Relaxed crystal structures

Li2MoO4 (Pmn21), relaxed in PBE:
{"group": "Pmn2_1", "cell": {"a": 6.859, "b": 5.476, "c": 5.269}, "sites": [["Li", "4b", 0.2497, 0.3374, 0.987], ["Mo", "2a", 0, 0.8228, 0.9922], ["O", "4b", 0.2082, 0.6781, 0.8595], ["O", "2a", 0, 0.1428, 0.9293], ["O", "2a", 0.5, 0.2332, 0.8253]]}

Li2MgGeO4 (Pmn21), relaxed in PBE:
{"group": "Pmn2_1", "cell": {"a": 6.361, "b": 5.542, "c": 5.06}, "sites": [["Li", "4b", 0.2492, 0.3329, 0.99], ["Mg", "2a", 0.5, 0.8347, 0.99], ["Ge", "2a", 0, 0.8268, 0.9968], ["O", "4b", 0.2315, 0.6761, 0.8848], ["O", "2a", 0, 0.1331, 0.8838], ["O", "2a", 0.5, 0.1697, 0.8493]]}

Li3NbO4 (Pmn21), relaxed in PBE:
{"group": "Pmn2_1", "cell": {"a": 6.544, "b": 5.645, "c": 5.022}, "sites": [["Li", "4b", 0.2468, 0.3381, 0.99], ["Li", "2a", 0.5, 0.8178, 0.9912], ["Nb", "2a", 0, 0.8353, 0.9962], ["O", "4b", 0.2346, 0.676, 0.8854], ["O", "2a", 0, 0.1506, 0.8862], ["O", "2a", 0.5, 0.167, 0.8674]]}
